Relaxed structures: Fm-3m HoN(100) on P4/nmm LaOF(100)

6 cells of HoN(100) on 3 of LaOF(100), with [011] along [011]; the film is strained by +3.3% and −3.0% in the plane and +0.1% along its normal. The learned potential PET-MAD placed the film on the substrate, for up to three pairs of terminations. DFT then relaxed up to 6 Å on each side of the interface, with the rest of the substrate held and the rest of the film rigid, and the same atoms of each slab alone.

The interface (27 F, 60 Ho, 27 La, 60 N and 27 O atoms), relaxed in r2SCAN+rVV10:
201
Lattice="4.0587 5.7971 0 -8.1174 5.7971 0 0 0 53.76" pbc="T T F"
O 0.004 0.122 6.513
O -4.055 5.92 6.513
O 0.004 5.92 6.513
F 0.007 2.889 6.585
La -6.089 7.093 6.602
La -2.03 7.093 6.602
La 2.029 7.093 6.602
F -4.052 8.686 6.585
F 0.006 8.686 6.585
La -4.059 4.572 8.441
La -0.001 4.572 8.441
La -4.059 10.369 8.441
F -2.029 2.913 8.532
F 2.03 2.913 8.532
O -6.089 5.85 8.51
O -2.031 5.85 8.51
O 2.028 5.85 8.51
F -2.029 8.71 8.532
F -4.058 2.899 10.564
F 0 2.899 10.564
O -4.059 5.788 10.559
O 0 5.788 10.559
La -6.09 7.045 10.598
La -2.031 7.045 10.598
La 2.028 7.046 10.598
F -4.058 8.696 10.564
O -4.059 11.585 10.559
F -2.029 2.899 12.601
F 2.029 2.899 12.601
La -4.059 4.543 12.601
La 0 4.543 12.601
O -6.088 5.797 12.601
O -2.029 5.797 12.601
O 2.029 5.797 12.601
F -2.029 8.696 12.601
La -4.059 10.34 12.601
O 0 0 14.63
F -4.059 2.899 14.63
F 0 2.899 14.63
O -4.059 5.797 14.63
O 0 5.797 14.63
La -6.088 7.052 14.63
La -2.029 7.052 14.63
La 2.029 7.052 14.63
F -4.059 8.696 14.63
F -2.029 2.899 16.659
F 2.029 2.899 16.659
La -4.059 4.543 16.659
La 0 4.543 16.659
O -6.088 5.797 16.659
O -2.029 5.797 16.659
O 2.029 5.797 16.659
F -2.029 8.696 16.659
La -4.059 10.34 16.659
La 2.022 7.079 18.641
F -4.036 2.924 18.708
F 0.033 2.9 18.697
O -4.076 5.805 18.73
O -0.007 5.812 18.688
La -6.091 7.06 18.694
La -2.03 7.061 18.676
F -4.086 8.707 18.687
O -4.053 11.572 18.707
F -1.998 2.966 20.633
O 2.061 5.822 20.642
F -2.022 8.763 20.562
O -6.149 5.806 20.737
O -2.069 5.84 20.736
La -4.09 10.332 20.734
La 0.001 4.602 20.784
F -5.974 8.682 20.805
La -4.058 4.696 20.871
La 2.024 7.179 22.511
O 0.002 6.044 22.604
La -1.861 7.361 22.624
F 0.141 2.91 22.65
F -3.798 3.027 22.732
La -6.321 6.879 22.771
O 3.774 5.791 22.905
O -4.028 6.505 22.917
F -2.167 9.854 23.023
N -1.718 7.333 25.245
Ho 3.363 5.796 25.299
N -6.406 6.405 25.301
Ho -4.056 6.815 25.322
Ho -2.014 9.78 25.29
N -1.112 2.464 25.389
Ho 1.333 3.059 25.442
Ho -1.369 4.872 25.379
N -4.462 9.218 25.445
N -3.72 4.42 25.517
N 1.052 5.406 25.477
Ho 0.651 7.843 25.471
Ho -1.028 2.47 27.745
N 1.316 2.973 27.715
N -1.357 4.927 27.704
Ho -6.445 6.354 27.736
N 0.64 7.8 27.745
Ho -4.388 9.261 27.735
N -2.054 9.744 27.727
Ho -3.746 4.453 27.76
Ho 1.005 5.405 27.761
N 3.4 5.887 27.753
N -4.059 6.848 27.76
Ho -1.728 7.333 27.758
N -1.032 2.498 30.16
Ho 1.336 2.981 30.16
N -3.738 4.431 30.16
Ho -1.37 4.914 30.16
N 0.998 5.397 30.16
Ho 3.365 5.88 30.16
N -6.443 6.363 30.16
Ho -4.076 6.846 30.16
N -1.708 7.329 30.16
Ho 0.659 7.812 30.16
N -4.414 9.262 30.16
Ho -2.046 9.745 30.16
Ho -1.032 2.498 32.583
N 1.336 2.981 32.583
Ho -3.738 4.431 32.583
N -1.37 4.914 32.583
Ho 0.998 5.397 32.583
N 3.365 5.88 32.583
Ho -6.443 6.363 32.583
N -4.076 6.846 32.583
Ho -1.708 7.329 32.583
N 0.659 7.812 32.583
Ho -4.414 9.262 32.583
N -2.046 9.745 32.583
N -1.032 2.498 35.007
Ho 1.336 2.981 35.007
N -3.738 4.431 35.007
Ho -1.37 4.914 35.007
N 0.998 5.397 35.007
Ho 3.365 5.88 35.007
N -6.443 6.363 35.007
Ho -4.076 6.846 35.007
N -1.708 7.329 35.007
Ho 0.659 7.812 35.007
N -4.414 9.262 35.007
Ho -2.046 9.745 35.007
Ho -1.032 2.498 37.43
N 1.336 2.981 37.43
Ho -3.738 4.431 37.43
N -1.37 4.914 37.43
Ho 0.998 5.397 37.43
N 3.365 5.88 37.43
Ho -6.443 6.363 37.43
N -4.076 6.846 37.43
Ho -1.708 7.329 37.43
N 0.659 7.812 37.43
Ho -4.414 9.262 37.43
N -2.046 9.745 37.43
N -1.032 2.498 39.854
Ho 1.336 2.981 39.854
N -3.738 4.431 39.854
Ho -1.37 4.914 39.854
N 0.998 5.397 39.854
Ho 3.365 5.88 39.854
N -6.443 6.363 39.854
Ho -4.076 6.846 39.854
N -1.708 7.329 39.854
Ho 0.659 7.812 39.854
N -4.414 9.262 39.854
Ho -2.046 9.745 39.854
Ho -1.032 2.498 42.277
N 1.336 2.981 42.277
Ho -3.738 4.431 42.277
N -1.37 4.914 42.277
Ho 0.998 5.397 42.277
N 3.365 5.88 42.277
Ho -6.443 6.363 42.277
N -4.076 6.846 42.277
Ho -1.708 7.329 42.277
N 0.659 7.812 42.277
Ho -4.414 9.262 42.277
N -2.046 9.745 42.277
Ho 1.337 2.981 44.74
Ho -1.368 4.913 44.74
Ho 3.367 5.879 44.74
Ho -4.074 6.845 44.74
Ho 0.661 7.811 44.74
Ho -2.045 9.744 44.74
N -1.034 2.499 44.757
N -3.739 4.432 44.757
N 0.996 5.398 44.757
N -6.445 6.364 44.757
N -1.71 7.33 44.757
N -4.416 9.263 44.757
Ho -1.032 2.496 47.127
N 1.334 2.98 47.086
Ho -3.738 4.428 47.127
N -1.371 4.913 47.086
Ho 0.997 5.394 47.127
N 3.364 5.879 47.086
Ho -6.444 6.361 47.127
N -4.077 6.845 47.086
Ho -1.709 7.327 47.127
N 0.658 7.811 47.086
Ho -4.414 9.259 47.127
N -2.048 9.744 47.086

The strained slab of Fm-3m HoN(100) alone (60 Ho and 60 N atoms), relaxed in r2SCAN+rVV10:
120
Lattice="4.0587 5.7971 0 -8.1174 5.7971 0 0 0 35.84" pbc="T T F"
N -1.056 2.521 7.137
Ho 1.312 3.004 7.096
N -3.762 4.453 7.137
Ho -1.394 4.936 7.096
N 0.973 5.419 7.137
Ho 3.341 5.902 7.096
N -6.468 6.386 7.137
Ho -4.1 6.868 7.096
N -1.733 7.352 7.137
Ho 0.635 7.834 7.096
N -4.439 9.284 7.137
Ho -2.071 9.766 7.096
Ho -1.056 2.52 9.447
N 1.311 3.004 9.427
Ho -3.762 4.452 9.447
N -1.394 4.936 9.426
Ho 0.973 5.419 9.447
N 3.341 5.903 9.426
Ho -6.468 6.385 9.447
N -4.1 6.869 9.426
Ho -1.732 7.351 9.447
N 0.635 7.835 9.426
Ho -4.438 9.283 9.447
N -2.071 9.767 9.426
N -1.056 2.521 11.863
Ho 1.311 3.004 11.863
N -3.762 4.453 11.863
Ho -1.394 4.936 11.863
N 0.973 5.419 11.863
Ho 3.341 5.902 11.863
N -6.468 6.385 11.863
Ho -4.1 6.868 11.863
N -1.733 7.351 11.863
Ho 0.635 7.835 11.863
N -4.438 9.284 11.863
Ho -2.071 9.767 11.863
Ho -1.056 2.521 14.286
N 1.311 3.004 14.286
Ho -3.762 4.453 14.286
N -1.394 4.936 14.286
Ho 0.973 5.419 14.286
N 3.341 5.902 14.286
Ho -6.468 6.385 14.286
N -4.1 6.868 14.286
Ho -1.733 7.351 14.286
N 0.635 7.835 14.286
Ho -4.438 9.284 14.286
N -2.071 9.767 14.286
N -1.056 2.521 16.71
Ho 1.311 3.004 16.71
N -3.762 4.453 16.71
Ho -1.394 4.936 16.71
N 0.973 5.419 16.71
Ho 3.341 5.902 16.71
N -6.468 6.385 16.71
Ho -4.1 6.868 16.71
N -1.733 7.351 16.71
Ho 0.635 7.835 16.71
N -4.438 9.284 16.71
Ho -2.071 9.767 16.71
Ho -1.056 2.521 19.133
N 1.311 3.004 19.133
Ho -3.762 4.453 19.133
N -1.394 4.936 19.133
Ho 0.973 5.419 19.133
N 3.341 5.902 19.133
Ho -6.468 6.385 19.133
N -4.1 6.868 19.133
Ho -1.733 7.351 19.133
N 0.635 7.835 19.133
Ho -4.438 9.284 19.133
N -2.071 9.767 19.133
N -1.056 2.521 21.557
Ho 1.311 3.004 21.557
N -3.762 4.453 21.557
Ho -1.394 4.936 21.557
N 0.973 5.419 21.557
Ho 3.341 5.902 21.557
N -6.468 6.385 21.557
Ho -4.1 6.868 21.557
N -1.733 7.351 21.557
Ho 0.635 7.835 21.557
N -4.438 9.284 21.557
Ho -2.071 9.767 21.557
Ho -1.056 2.521 23.98
N 1.311 3.004 23.98
Ho -3.762 4.453 23.98
N -1.394 4.936 23.98
Ho 0.973 5.419 23.98
N 3.341 5.902 23.98
Ho -6.468 6.385 23.98
N -4.1 6.868 23.98
Ho -1.733 7.351 23.98
N 0.635 7.835 23.98
Ho -4.438 9.284 23.98
N -2.071 9.767 23.98
Ho 1.313 3.003 26.443
Ho -1.393 4.935 26.443
Ho 3.342 5.901 26.443
Ho -4.098 6.868 26.443
Ho 0.637 7.834 26.443
Ho -2.069 9.766 26.443
N -1.058 2.522 26.46
N -3.764 4.454 26.46
N 0.971 5.42 26.46
N -6.469 6.386 26.46
N -1.734 7.353 26.46
N -4.44 9.285 26.46
Ho -1.056 2.518 28.831
N 1.31 3.003 28.789
Ho -3.762 4.45 28.831
N -1.396 4.935 28.789
Ho 0.973 5.417 28.831
N 3.339 5.901 28.789
Ho -6.468 6.383 28.831
N -4.101 6.867 28.789
Ho -1.733 7.349 28.831
N 0.634 7.833 28.789
Ho -4.439 9.281 28.831
N -2.072 9.766 28.789
